Relaxed surfaces of AuMn2Ir (P4/nmm)

Miller indices refer to the conventional cell with roughly a = 2.7 Å, c = 15.3 Å. A slab's termination, or an adsorbate's site, needn't be the most stable one. Unless it was free, the lattice is the bulk crystal's, which may come from another functional.

A (001) slab (4 Au, 4 Ir and 8 Mn atoms), relaxed in RPBE:
16
Lattice="3.9888 0 0 0 3.9846 0 0 0 27.3031" pbc="T T F"
Au 2.992 0 7.165
Au 0.997 1.992 7.165
Mn 0.997 0 9.186
Mn 2.992 1.992 9.186
Ir 2.992 0 10.978
Ir 0.997 1.992 10.978
Mn 0.997 0 12.697
Mn 2.992 1.992 12.697
Mn 2.992 0 14.606
Mn 0.997 1.992 14.606
Ir 0.997 0 16.326
Ir 2.992 1.992 16.326
Mn 2.992 0 18.117
Mn 0.997 1.992 18.117
Au 0.997 0 20.138
Au 2.992 1.992 20.138

A (001) slab with H added as an adsorbate (8 Au, 1 H, 8 Ir and 16 Mn atoms), relaxed in RPBE with the first 24 atoms held:
33
Lattice="3.9888 3.9846 0 -3.9888 3.9846 0 0 0 27.3031" pbc="T T F"
Au 0.997 1.992 5.915
Au -0.997 3.985 5.915
Au 2.992 3.985 5.915
Au 0.997 5.977 5.915
Mn -0.997 1.992 7.936
Mn -2.992 3.985 7.936
Mn 0.997 3.985 7.936
Mn -0.997 5.977 7.936
Ir 0.997 1.992 9.728
Ir -0.997 3.985 9.728
Ir 2.992 3.985 9.728
Ir 0.997 5.977 9.728
Mn -0.997 1.992 11.447
Mn -2.992 3.985 11.447
Mn 0.997 3.985 11.447
Mn -0.997 5.977 11.447
Mn 0.997 1.992 13.356
Mn -0.997 3.985 13.356
Mn 2.992 3.985 13.356
Mn 0.997 5.977 13.356
Ir -0.997 1.992 15.076
Ir -2.992 3.985 15.076
Ir 0.997 3.985 15.076
Ir -0.997 5.977 15.076
Mn 1.013 1.977 16.875
Mn -1.013 4 16.875
Mn 2.995 3.982 16.864
Mn 0.994 5.98 16.864
Au -0.995 1.994 18.863
Au 0.995 3.983 18.863
Au -2.98 3.996 18.971
Au -1.008 5.966 18.971
H 0.001 6.973 20.068

A (001) slab with H added as an adsorbate (8 Au, 1 H, 8 Ir and 16 Mn atoms, net moment 0.1 μB), relaxed in RPBE with the first 24 atoms held:
33
Lattice="3.9888 3.9846 0 -3.9888 3.9846 0 0 0 27.3031" pbc="T T F"
Au 0.997 1.992 5.915
Au -0.997 3.985 5.915
Au 2.992 3.985 5.915
Au 0.997 5.977 5.915
Mn -0.997 1.992 7.936
Mn -2.992 3.985 7.936
Mn 0.997 3.985 7.936
Mn -0.997 5.977 7.936
Ir 0.997 1.992 9.728
Ir -0.997 3.985 9.728
Ir 2.992 3.985 9.728
Ir 0.997 5.977 9.728
Mn -0.997 1.992 11.447
Mn -2.992 3.985 11.447
Mn 0.997 3.985 11.447
Mn -0.997 5.977 11.447
Mn 0.997 1.992 13.356
Mn -0.997 3.985 13.356
Mn 2.992 3.985 13.356
Mn 0.997 5.977 13.356
Ir -0.997 1.992 15.076
Ir -2.992 3.985 15.076
Ir 0.997 3.985 15.076
Ir -0.997 5.977 15.076
Mn 0.997 1.966 16.877
Mn -1.023 3.985 16.874
Mn 3.017 3.985 16.874
Mn 0.997 6.001 16.876
Au -0.998 1.992 18.852
Au 0.997 3.984 18.853
Au -0.996 5.977 18.852
Au -2.992 3.984 19.035
H -2.992 3.945 20.662

A (001) slab with O added as an adsorbate (8 Au, 8 Ir, 16 Mn and 1 O atoms, net moment 0.9 μB), relaxed in RPBE with the first 24 atoms held:
33
Lattice="3.9888 3.9846 0 -3.9888 3.9846 0 0 0 27.3031" pbc="T T F"
Au 0.997 1.992 5.915
Au -0.997 3.985 5.915
Au 2.992 3.985 5.915
Au 0.997 5.977 5.915
Mn -0.997 1.992 7.936
Mn -2.992 3.985 7.936
Mn 0.997 3.985 7.936
Mn -0.997 5.977 7.936
Ir 0.997 1.992 9.728
Ir -0.997 3.985 9.728
Ir 2.992 3.985 9.728
Ir 0.997 5.977 9.728
Mn -0.997 1.992 11.447
Mn -2.992 3.985 11.447
Mn 0.997 3.985 11.447
Mn -0.997 5.977 11.447
Mn 0.997 1.992 13.356
Mn -0.997 3.985 13.356
Mn 2.992 3.985 13.356
Mn 0.997 5.977 13.356
Ir -0.997 1.992 15.076
Ir -2.992 3.985 15.076
Ir 0.997 3.985 15.076
Ir -0.997 5.977 15.076
Mn 0.997 1.994 16.828
Mn -0.996 3.984 16.863
Mn 2.99 3.984 16.863
Mn 0.997 5.975 16.962
Au -1.009 1.991 18.869
Au -2.992 3.971 18.864
Au 0.997 3.994 18.871
Au -0.986 5.976 18.869
O 0.997 1.975 20.109

A (001) slab with O added as an adsorbate (8 Au, 8 Ir, 16 Mn and 1 O atoms), relaxed in RPBE with the first 24 atoms held:
33
Lattice="3.9888 3.9846 0 -3.9888 3.9846 0 0 0 27.3031" pbc="T T F"
Au 0.997 1.992 5.915
Au -0.997 3.985 5.915
Au 2.992 3.985 5.915
Au 0.997 5.977 5.915
Mn -0.997 1.992 7.936
Mn -2.992 3.985 7.936
Mn 0.997 3.985 7.936
Mn -0.997 5.977 7.936
Ir 0.997 1.992 9.728
Ir -0.997 3.985 9.728
Ir 2.992 3.985 9.728
Ir 0.997 5.977 9.728
Mn -0.997 1.992 11.447
Mn -2.992 3.985 11.447
Mn 0.997 3.985 11.447
Mn -0.997 5.977 11.447
Mn 0.997 1.992 13.356
Mn -0.997 3.985 13.356
Mn 2.992 3.985 13.356
Mn 0.997 5.977 13.356
Ir -0.997 1.992 15.076
Ir -2.992 3.985 15.076
Ir 0.997 3.985 15.076
Ir -0.997 5.977 15.076
Mn 1.028 1.962 16.886
Mn -1.028 4.015 16.885
Mn 3.001 3.975 16.854
Mn 0.99 5.985 16.854
Au -0.995 1.995 18.805
Au 0.998 3.979 18.805
Au -2.959 4.018 18.947
Au -1.027 5.94 18.949
O 0.02 6.954 20.407

A (001) slab (8 Au, 8 Ir and 16 Mn atoms), relaxed in RPBE with the first 24 atoms held:
32
Lattice="3.9888 3.9846 0 -3.9888 3.9846 0 0 0 27.3031" pbc="T T F"
Au 0.997 1.992 5.915
Au -0.997 3.985 5.915
Au 2.992 3.985 5.915
Au 0.997 5.977 5.915
Mn -0.997 1.992 7.936
Mn -2.992 3.985 7.936
Mn 0.997 3.985 7.936
Mn -0.997 5.977 7.936
Ir 0.997 1.992 9.728
Ir -0.997 3.985 9.728
Ir 2.992 3.985 9.728
Ir 0.997 5.977 9.728
Mn -0.997 1.992 11.447
Mn -2.992 3.985 11.447
Mn 0.997 3.985 11.447
Mn -0.997 5.977 11.447
Mn 0.997 1.992 13.356
Mn -0.997 3.985 13.356
Mn 2.992 3.985 13.356
Mn 0.997 5.977 13.356
Ir -0.997 1.992 15.076
Ir -2.992 3.985 15.076
Ir 0.997 3.985 15.076
Ir -0.997 5.977 15.076
Mn 0.997 1.991 16.865
Mn -0.997 3.984 16.865
Mn 2.991 3.984 16.865
Mn 0.997 5.976 16.865
Au -0.997 1.99 18.886
Au -2.992 3.983 18.886
Au 0.997 3.983 18.886
Au -0.997 5.975 18.886
